Relaxed structures from a DFT study of the reaction Ga (second layer) + Si (top layer) → Ga (top layer) + Si (second layer) (direct exchange between the top two layers; the two bonded atoms swap places directly, with no adatom or vacancy to help) on clean Si(001)-2×1, strained by +3.0% in its plane

They can include metastable forms and reference structures, such as a clean host or a free molecule. Learned potentials proposed many of the starting structures, and made any amorphous part.

A slab (GaH32Si111, net moment 1 μB), relaxed in r2SCAN+rVV10 with the first 64 atoms held:
144
Lattice="15.836 0 0 0 15.836 0 0 0 22.5" pbc="T T F"
H 1.98 0.826 6
H 5.939 0.826 6
H 9.898 0.826 6
H 13.857 0.826 6
H 1.98 3.134 6
H 5.939 3.134 6
H 9.898 3.134 6
H 13.857 3.134 6
H 1.98 4.785 6
H 5.939 4.785 6
H 9.898 4.785 6
H 13.857 4.785 6
H 1.98 7.093 6
H 5.939 7.093 6
H 9.898 7.093 6
H 13.857 7.093 6
H 1.98 8.743 6
H 5.939 8.743 6
H 9.898 8.743 6
H 13.857 8.743 6
H 1.98 11.052 6
H 5.939 11.052 6
H 9.898 11.052 6
H 13.857 11.052 6
H 1.98 12.703 6
H 5.939 12.703 6
H 9.898 12.703 6
H 13.857 12.703 6
H 1.98 15.011 6
H 5.939 15.011 6
H 9.898 15.011 6
H 13.857 15.011 6
Si 1.98 1.98 6.943
Si 5.939 1.98 6.943
Si 9.898 1.98 6.943
Si 13.857 1.98 6.943
Si 1.98 5.939 6.943
Si 5.939 5.939 6.943
Si 9.898 5.939 6.943
Si 13.857 5.939 6.943
Si 1.98 9.898 6.943
Si 5.939 9.898 6.943
Si 9.898 9.898 6.943
Si 13.857 9.898 6.943
Si 1.98 13.857 6.943
Si 5.939 13.857 6.943
Si 9.898 13.857 6.943
Si 13.857 13.857 6.943
Si 0 1.98 8.273
Si 3.959 1.98 8.273
Si 7.918 1.98 8.273
Si 11.877 1.98 8.273
Si 0 5.939 8.273
Si 3.959 5.939 8.273
Si 7.918 5.939 8.273
Si 11.877 5.939 8.273
Si 0 9.898 8.273
Si 3.959 9.898 8.273
Si 7.918 9.898 8.273
Si 11.877 9.898 8.273
Si 0 13.857 8.273
Si 3.959 13.857 8.273
Si 7.918 13.857 8.273
Si 11.877 13.857 8.273
Si 7.904 0.002 9.596
Si 11.927 0.004 9.593
Si 3.971 3.956 9.596
Si 7.872 3.964 9.609
Si 11.897 3.961 9.599
Si 15.782 3.958 9.593
Si 3.992 7.928 9.593
Si 7.895 7.909 9.613
Si 11.897 7.905 9.617
Si 15.815 7.922 9.598
Si 3.986 11.877 9.603
Si 7.878 11.877 9.599
Si 11.897 11.879 9.598
Si 15.797 11.879 9.596
Si 4.003 15.832 9.595
Si 15.829 15.834 9.598
Si 2.006 -0.001 10.846
Si 1.949 3.958 10.821
Si 9.888 3.971 10.84
Si 1.991 7.924 10.842
Si 1.967 11.877 10.834
Si 9.885 11.869 10.835
Si 9.921 15.831 10.833
Si 9.892 7.871 10.893
Si 5.958 0.007 11.006
Si 13.885 0.01 11.005
Si 5.906 3.975 11.021
Si 13.841 3.963 11.026
Si 5.934 7.915 11.008
Si 13.87 7.911 11.012
Si 5.933 11.874 11.031
Si 13.846 11.883 11.014
Si 1.982 1.987 12.114
Si 9.95 1.986 12.096
Si 1.942 5.934 12.102
Si 2 9.914 12.131
Si 9.922 9.893 12.117
Si 2.005 13.841 12.127
Si 9.931 13.848 12.113
Si 9.918 5.874 12.236
Si 5.918 1.985 12.382
Si 13.885 1.976 12.395
Si 13.883 5.947 12.41
Si 5.837 5.954 12.389
Si 5.953 9.884 12.404
Si 13.854 9.895 12.374
Si 5.944 13.873 12.389
Si 13.853 13.875 12.379
Si 3.838 1.896 13.621
Si 11.798 1.908 13.593
Si 8.03 1.997 13.566
Si 0.13 2.086 13.619
Si 0.119 5.832 13.622
Si 3.778 6.037 13.593
Si 11.825 6.02 13.647
Si 3.866 9.8 13.619
Si 11.786 9.814 13.598
Si 0.091 9.909 13.592
Si 8.057 9.952 13.614
Si 8.04 13.839 13.592
Si 0.098 13.853 13.59
Si 3.867 13.956 13.616
Si 11.782 13.977 13.607
Ga 7.8 6.008 13.778
Si 1.034 0.037 14.313
Si 9.043 0.012 14.267
Si 2.939 3.961 14.301
Si 8.908 4.028 14.333
Si 1.02 7.887 14.312
Si 9.015 7.945 14.359
Si 3.178 11.878 14.433
Si 11.038 11.896 14.377
Si 11.203 3.954 14.581
Si 0.829 11.88 14.671
Si 8.773 11.904 14.705
Si 11.244 7.939 14.944
Si 3.261 0.006 14.976
Si 11.244 0.027 14.968
Si 0.719 3.957 14.985
Si 3.244 7.915 14.972

A slab (GaH32Si111, net moment 1 μB), relaxed in r2SCAN+rVV10 with the first 64 atoms held:
144
Lattice="15.836 0 0 0 15.836 0 0 0 22.5" pbc="T T F"
H 1.98 0.826 6
H 5.939 0.826 6
H 9.898 0.826 6
H 13.857 0.826 6
H 1.98 3.134 6
H 5.939 3.134 6
H 9.898 3.134 6
H 13.857 3.134 6
H 1.98 4.785 6
H 5.939 4.785 6
H 9.898 4.785 6
H 13.857 4.785 6
H 1.98 7.093 6
H 5.939 7.093 6
H 9.898 7.093 6
H 13.857 7.093 6
H 1.98 8.743 6
H 5.939 8.743 6
H 9.898 8.743 6
H 13.857 8.743 6
H 1.98 11.052 6
H 5.939 11.052 6
H 9.898 11.052 6
H 13.857 11.052 6
H 1.98 12.703 6
H 5.939 12.703 6
H 9.898 12.703 6
H 13.857 12.703 6
H 1.98 15.011 6
H 5.939 15.011 6
H 9.898 15.011 6
H 13.857 15.011 6
Si 1.98 1.98 6.943
Si 5.939 1.98 6.943
Si 9.898 1.98 6.943
Si 13.857 1.98 6.943
Si 1.98 5.939 6.943
Si 5.939 5.939 6.943
Si 9.898 5.939 6.943
Si 13.857 5.939 6.943
Si 1.98 9.898 6.943
Si 5.939 9.898 6.943
Si 9.898 9.898 6.943
Si 13.857 9.898 6.943
Si 1.98 13.857 6.943
Si 5.939 13.857 6.943
Si 9.898 13.857 6.943
Si 13.857 13.857 6.943
Si 0 1.98 8.273
Si 3.959 1.98 8.273
Si 7.918 1.98 8.273
Si 11.877 1.98 8.273
Si 0 5.939 8.273
Si 3.959 5.939 8.273
Si 7.918 5.939 8.273
Si 11.877 5.939 8.273
Si 0 9.898 8.273
Si 3.959 9.898 8.273
Si 7.918 9.898 8.273
Si 11.877 9.898 8.273
Si 0 13.857 8.273
Si 3.959 13.857 8.273
Si 7.918 13.857 8.273
Si 11.877 13.857 8.273
Si 3.978 0.003 9.609
Si 15.796 0.002 9.6
Si 3.994 3.95 9.592
Si 7.895 3.965 9.615
Si 11.905 3.97 9.617
Si 15.809 3.955 9.595
Si 3.971 7.918 9.6
Si 7.876 7.916 9.604
Si 11.9 7.918 9.595
Si 15.788 7.915 9.601
Si 4.012 11.879 9.592
Si 7.904 11.878 9.601
Si 11.938 11.876 9.593
Si 15.829 11.878 9.596
Si 7.866 15.834 9.591
Si 11.897 15.833 9.596
Si 9.871 0.009 10.814
Si 1.988 3.952 10.827
Si 1.954 7.916 10.845
Si 9.892 7.915 10.834
Si 2.012 11.877 10.826
Si 9.932 11.896 10.824
Si 1.961 0.001 10.852
Si 9.899 3.998 10.885
Si 5.933 3.948 11.016
Si 13.872 3.951 11.022
Si 5.913 7.911 11.014
Si 13.837 7.918 11.024
Si 5.958 11.881 11.02
Si 13.891 11.88 11.016
Si 5.927 15.828 11.029
Si 13.841 15.824 11.014
Si 1.968 1.996 12.134
Si 9.901 1.977 12.11
Si 1.932 5.918 12.116
Si 1.988 9.903 12.113
Si 9.951 9.903 12.092
Si 1.99 13.848 12.118
Si 9.909 13.873 12.111
Si 9.923 6.008 12.225
Si 5.981 1.967 12.411
Si 13.856 1.959 12.389
Si 5.868 5.928 12.37
Si 13.867 5.93 12.398
Si 5.918 9.897 12.387
Si 13.885 9.907 12.393
Si 5.943 13.85 12.417
Si 13.873 13.851 12.401
Si 0.096 1.874 13.613
Si 3.88 1.981 13.599
Si 11.775 2.034 13.601
Si 11.82 5.838 13.648
Si 3.816 5.92 13.569
Si 0.093 6.03 13.612
Si 0.13 9.814 13.613
Si 8.031 9.893 13.565
Si 3.836 10.004 13.627
Si 11.799 9.984 13.594
Si 3.843 13.745 13.627
Si 11.78 13.76 13.61
Si 0.129 13.938 13.617
Si 8.048 13.946 13.625
Si 8.077 1.831 13.65
Ga 7.823 5.847 13.769
Si 8.893 7.849 14.341
Si 2.92 7.951 14.303
Si 1.015 11.875 14.313
Si 9.004 11.905 14.28
Si 2.938 15.797 14.313
Si 10.883 15.811 14.326
Si 8.985 3.872 14.363
Si 0.779 3.95 14.429
Si 11.193 7.921 14.552
Si 3.123 3.95 14.672
Si 11.22 3.914 14.942
Si 0.697 7.921 14.965
Si 3.241 11.875 14.995
Si 11.217 11.87 14.96
Si 0.71 15.826 14.97
Si 8.655 15.794 15.012

A slab (GaH32Si111, net moment 1 μB), relaxed in r2SCAN+rVV10 with the first 64 atoms held:
144
Lattice="15.836 0 0 0 15.836 0 0 0 22.5" pbc="T T F"
H 1.98 0.826 6
H 5.939 0.826 6
H 9.898 0.826 6
H 13.857 0.826 6
H 1.98 3.134 6
H 5.939 3.134 6
H 9.898 3.134 6
H 13.857 3.134 6
H 1.98 4.785 6
H 5.939 4.785 6
H 9.898 4.785 6
H 13.857 4.785 6
H 1.98 7.093 6
H 5.939 7.093 6
H 9.898 7.093 6
H 13.857 7.093 6
H 1.98 8.743 6
H 5.939 8.743 6
H 9.898 8.743 6
H 13.857 8.743 6
H 1.98 11.052 6
H 5.939 11.052 6
H 9.898 11.052 6
H 13.857 11.052 6
H 1.98 12.703 6
H 5.939 12.703 6
H 9.898 12.703 6
H 13.857 12.703 6
H 1.98 15.011 6
H 5.939 15.011 6
H 9.898 15.011 6
H 13.857 15.011 6
Si 1.98 1.98 6.943
Si 5.939 1.98 6.943
Si 9.898 1.98 6.943
Si 13.857 1.98 6.943
Si 1.98 5.939 6.943
Si 5.939 5.939 6.943
Si 9.898 5.939 6.943
Si 13.857 5.939 6.943
Si 1.98 9.898 6.943
Si 5.939 9.898 6.943
Si 9.898 9.898 6.943
Si 13.857 9.898 6.943
Si 1.98 13.857 6.943
Si 5.939 13.857 6.943
Si 9.898 13.857 6.943
Si 13.857 13.857 6.943
Si 0 1.98 8.273
Si 3.959 1.98 8.273
Si 7.918 1.98 8.273
Si 11.877 1.98 8.273
Si 0 5.939 8.273
Si 3.959 5.939 8.273
Si 7.918 5.939 8.273
Si 11.877 5.939 8.273
Si 0 9.898 8.273
Si 3.959 9.898 8.273
Si 7.918 9.898 8.273
Si 11.877 9.898 8.273
Si 0 13.857 8.273
Si 3.959 13.857 8.273
Si 7.918 13.857 8.273
Si 11.877 13.857 8.273
Si 11.893 -0.002 9.598
Si 15.786 0 9.599
Si 3.995 3.953 9.593
Si 7.905 3.96 9.607
Si 11.925 3.963 9.606
Si 15.819 3.956 9.596
Si 3.978 7.92 9.604
Si 7.877 7.92 9.604
Si 11.895 7.919 9.606
Si 15.789 7.918 9.599
Si 4.01 11.883 9.586
Si 7.906 11.876 9.608
Si 11.925 11.873 9.604
Si 15.823 11.88 9.597
Si 3.972 15.834 9.603
Si 7.86 15.833 9.59
Si 1.994 3.955 10.835
Si 1.959 7.927 10.837
Si 2.011 11.881 10.818
Si 1.954 15.825 10.838
Si 9.864 15.833 10.81
Si 9.922 3.971 10.856
Si 9.88 7.92 10.851
Si 9.924 11.866 10.855
Si 5.944 3.942 11.005
Si 13.884 3.953 11.023
Si 5.926 7.928 11.025
Si 13.842 7.922 11.026
Si 5.95 11.895 11.012
Si 13.884 11.883 11.019
Si 5.916 15.825 11.024
Si 13.834 15.831 11.023
Si 1.96 1.979 12.118
Si 9.896 1.967 12.106
Si 1.961 5.935 12.114
Si 1.985 9.91 12.106
Si 1.985 13.847 12.114
Si 9.896 13.866 12.112
Si 9.915 5.956 12.164
Si 9.917 9.884 12.165
Si 5.96 1.966 12.4
Si 13.852 1.968 12.403
Si 5.928 5.918 12.366
Si 13.865 5.934 12.394
Si 5.906 9.931 12.388
Si 13.872 9.913 12.397
Si 5.939 13.857 12.422
Si 13.859 13.856 12.406
Si 8.049 1.842 13.631
Si 0.108 1.873 13.615
Si 3.856 1.986 13.586
Si 11.758 2.057 13.611
Si 3.848 5.919 13.581
Si 7.97 5.887 13.629
Si 11.8 5.884 13.629
Si 0.112 6.038 13.608
Si 0.127 9.828 13.606
Si 3.828 10.032 13.627
Si 7.965 9.958 13.625
Si 11.803 9.957 13.631
Si 3.838 13.737 13.636
Si 11.763 13.773 13.618
Si 0.121 13.934 13.617
Si 8.042 13.987 13.634
Si 8.967 3.889 14.287
Si 2.936 7.97 14.294
Si 1.024 11.881 14.322
Si 8.969 11.948 14.295
Si 2.926 15.785 14.312
Si 10.871 15.832 14.337
Si 0.809 3.956 14.433
Ga 8.897 7.926 14.481
Si 3.099 3.953 14.641
Si 11.29 7.92 14.704
Si 11.185 3.959 14.936
Si 0.717 7.935 14.936
Si 11.188 11.875 14.947
Si 3.251 11.882 15.035
Si 0.705 15.82 14.96
Si 8.639 15.832 15.027

A slab (GaH32Si111, net moment 1 μB), relaxed in r2SCAN+rVV10 with the first 64 atoms held:
144
Lattice="15.836 0 0 0 15.836 0 0 0 22.5" pbc="T T F"
H 1.98 0.826 6
H 5.939 0.826 6
H 9.898 0.826 6
H 13.857 0.826 6
H 1.98 3.134 6
H 5.939 3.134 6
H 9.898 3.134 6
H 13.857 3.134 6
H 1.98 4.785 6
H 5.939 4.785 6
H 9.898 4.785 6
H 13.857 4.785 6
H 1.98 7.093 6
H 5.939 7.093 6
H 9.898 7.093 6
H 13.857 7.093 6
H 1.98 8.743 6
H 5.939 8.743 6
H 9.898 8.743 6
H 13.857 8.743 6
H 1.98 11.052 6
H 5.939 11.052 6
H 9.898 11.052 6
H 13.857 11.052 6
H 1.98 12.703 6
H 5.939 12.703 6
H 9.898 12.703 6
H 13.857 12.703 6
H 1.98 15.011 6
H 5.939 15.011 6
H 9.898 15.011 6
H 13.857 15.011 6
Si 1.98 1.98 6.943
Si 5.939 1.98 6.943
Si 9.898 1.98 6.943
Si 13.857 1.98 6.943
Si 1.98 5.939 6.943
Si 5.939 5.939 6.943
Si 9.898 5.939 6.943
Si 13.857 5.939 6.943
Si 1.98 9.898 6.943
Si 5.939 9.898 6.943
Si 9.898 9.898 6.943
Si 13.857 9.898 6.943
Si 1.98 13.857 6.943
Si 5.939 13.857 6.943
Si 9.898 13.857 6.943
Si 13.857 13.857 6.943
Si 0 1.98 8.273
Si 3.959 1.98 8.273
Si 7.918 1.98 8.273
Si 11.877 1.98 8.273
Si 0 5.939 8.273
Si 3.959 5.939 8.273
Si 7.918 5.939 8.273
Si 11.877 5.939 8.273
Si 0 9.898 8.273
Si 3.959 9.898 8.273
Si 7.918 9.898 8.273
Si 11.877 9.898 8.273
Si 0 13.857 8.273
Si 3.959 13.857 8.273
Si 7.918 13.857 8.273
Si 11.877 13.857 8.273
Si 7.869 0.003 9.601
Si 11.89 0.001 9.605
Si 3.999 3.957 9.601
Si 7.895 3.955 9.6
Si 11.917 3.96 9.61
Si 15.814 3.959 9.6
Si 3.972 7.923 9.595
Si 7.889 7.915 9.609
Si 11.901 7.916 9.604
Si 15.793 7.921 9.595
Si 4.011 11.88 9.59
Si 7.9 11.88 9.597
Si 11.928 11.876 9.598
Si 15.817 11.877 9.603
Si 3.972 15.831 9.598
Si 15.793 15.833 9.593
Si 9.871 0.016 10.846
Si 9.902 3.943 10.847
Si 1.992 3.958 10.836
Si 1.959 7.931 10.837
Si 2.009 11.879 10.82
Si 9.918 11.886 10.825
Si 1.957 15.823 10.836
Si 9.898 7.892 10.865
Si 5.952 3.948 11.024
Si 13.876 3.963 11.033
Si 5.918 7.935 11.003
Si 13.85 7.931 11.017
Si 5.956 11.889 11.016
Si 13.876 11.873 11.031
Si 5.912 15.821 11.017
Si 13.845 15.823 11.009
Si 1.96 1.978 12.113
Si 1.96 5.939 12.113
Si 1.985 9.91 12.11
Si 9.946 9.903 12.113
Si 1.986 13.846 12.113
Si 9.9 13.86 12.112
Si 9.862 1.984 12.155
Si 9.912 5.903 12.164
Si 5.95 1.951 12.398
Si 13.878 1.956 12.383
Si 5.929 5.96 12.364
Si 13.869 5.962 12.396
Si 5.912 9.913 12.388
Si 13.854 9.9 12.418
Si 5.935 13.852 12.419
Si 13.865 13.856 12.403
Si 0.117 1.868 13.613
Si 3.851 1.982 13.579
Si 11.809 2.024 13.606
Si 3.849 5.929 13.578
Si 0.115 6.05 13.611
Si 7.967 5.964 13.63
Si 11.8 5.977 13.627
Si 0.122 9.824 13.613
Si 8.015 9.931 13.577
Si 11.757 9.917 13.633
Si 3.832 10.028 13.634
Si 3.837 13.733 13.636
Si 11.768 13.776 13.606
Si 0.124 13.932 13.618
Si 8.041 13.952 13.628
Si 8 1.832 13.664
Si 9.021 7.938 14.253
Si 2.93 7.972 14.301
Si 1.023 11.877 14.322
Si 8.997 11.93 14.298
Si 2.922 15.781 14.309
Si 10.85 15.829 14.319
Si 0.811 3.96 14.422
Ga 8.814 3.905 14.502
Si 3.1 3.955 14.628
Si 11.222 3.984 14.764
Si 11.223 7.937 14.86
Si 11.207 11.869 14.915
Si 0.714 7.938 14.954
Si 3.252 11.88 15.04
Si 0.704 15.817 14.967
Si 8.628 15.803 14.998

A slab (GaH32Si111, net moment 1 μB), relaxed in r2SCAN+rVV10 with the first 64 atoms held:
144
Lattice="15.836 0 0 0 15.836 0 0 0 22.5" pbc="T T F"
H 1.98 0.826 6
H 5.939 0.826 6
H 9.898 0.826 6
H 13.857 0.826 6
H 1.98 3.134 6
H 5.939 3.134 6
H 9.898 3.134 6
H 13.857 3.134 6
H 1.98 4.785 6
H 5.939 4.785 6
H 9.898 4.785 6
H 13.857 4.785 6
H 1.98 7.093 6
H 5.939 7.093 6
H 9.898 7.093 6
H 13.857 7.093 6
H 1.98 8.743 6
H 5.939 8.743 6
H 9.898 8.743 6
H 13.857 8.743 6
H 1.98 11.052 6
H 5.939 11.052 6
H 9.898 11.052 6
H 13.857 11.052 6
H 1.98 12.703 6
H 5.939 12.703 6
H 9.898 12.703 6
H 13.857 12.703 6
H 1.98 15.011 6
H 5.939 15.011 6
H 9.898 15.011 6
H 13.857 15.011 6
Si 1.98 1.98 6.943
Si 5.939 1.98 6.943
Si 9.898 1.98 6.943
Si 13.857 1.98 6.943
Si 1.98 5.939 6.943
Si 5.939 5.939 6.943
Si 9.898 5.939 6.943
Si 13.857 5.939 6.943
Si 1.98 9.898 6.943
Si 5.939 9.898 6.943
Si 9.898 9.898 6.943
Si 13.857 9.898 6.943
Si 1.98 13.857 6.943
Si 5.939 13.857 6.943
Si 9.898 13.857 6.943
Si 13.857 13.857 6.943
Si 0 1.98 8.273
Si 3.959 1.98 8.273
Si 7.918 1.98 8.273
Si 11.877 1.98 8.273
Si 0 5.939 8.273
Si 3.959 5.939 8.273
Si 7.918 5.939 8.273
Si 11.877 5.939 8.273
Si 0 9.898 8.273
Si 3.959 9.898 8.273
Si 7.918 9.898 8.273
Si 11.877 9.898 8.273
Si 0 13.857 8.273
Si 3.959 13.857 8.273
Si 7.918 13.857 8.273
Si 11.877 13.857 8.273
Si 3.979 -0.002 9.605
Si 15.794 -0.002 9.597
Si 3.99 3.95 9.594
Si 7.893 3.966 9.617
Si 11.906 3.97 9.621
Si 15.811 3.955 9.595
Si 3.971 7.922 9.597
Si 7.874 7.916 9.607
Si 11.9 7.918 9.596
Si 15.786 7.918 9.598
Si 4.016 11.879 9.59
Si 7.905 11.878 9.601
Si 11.938 11.876 9.593
Si 15.829 11.878 9.596
Si 7.864 15.834 9.594
Si 11.896 15.833 9.598
Si 9.871 0.01 10.816
Si 1.984 3.951 10.833
Si 1.954 7.926 10.834
Si 9.893 7.917 10.834
Si 2.017 11.876 10.821
Si 9.933 11.897 10.824
Si 1.961 15.824 10.84
Si 9.898 4 10.889
Si 5.929 3.948 11.017
Si 13.876 3.951 11.028
Si 5.909 7.912 11.018
Si 13.839 7.917 11.026
Si 5.96 11.882 11.021
Si 13.891 11.879 11.016
Si 5.923 15.827 11.032
Si 13.842 15.825 11.016
Si 1.963 1.977 12.121
Si 9.899 1.978 12.114
Si 1.926 5.932 12.105
Si 1.99 9.905 12.11
Si 9.951 9.905 12.092
Si 1.991 13.844 12.113
Si 9.907 13.873 12.111
Si 9.922 6.013 12.23
Si 5.972 1.969 12.415
Si 13.863 1.956 12.397
Si 5.859 5.927 12.374
Si 13.876 5.933 12.406
Si 5.916 9.899 12.391
Si 13.883 9.908 12.394
Si 5.941 13.848 12.421
Si 13.87 13.85 12.402
Si 0.111 1.867 13.615
Si 3.86 1.986 13.59
Si 11.777 2.033 13.603
Si 11.824 5.839 13.65
Si 3.796 5.92 13.561
Si 0.108 6.043 13.619
Si 0.132 9.821 13.613
Si 8.032 9.891 13.566
Si 3.835 10.019 13.639
Si 11.797 9.986 13.596
Si 3.841 13.732 13.637
Si 11.776 13.758 13.611
Si 0.129 13.928 13.615
Si 8.048 13.945 13.627
Si 8.072 1.828 13.653
Ga 7.815 5.843 13.773
Si 8.891 7.844 14.339
Si 2.906 7.97 14.298
Si 1.027 11.875 14.323
Si 9.005 11.903 14.282
Si 2.928 15.782 14.31
Si 10.878 15.812 14.323
Si 8.982 3.87 14.363
Si 0.797 3.953 14.437
Si 3.083 3.952 14.632
Si 11.192 7.92 14.553
Si 11.216 3.915 14.939
Si 0.692 7.936 14.97
Si 3.255 11.877 15.036
Si 11.218 11.87 14.966
Si 0.708 15.814 14.959
Si 8.651 15.792 15.019
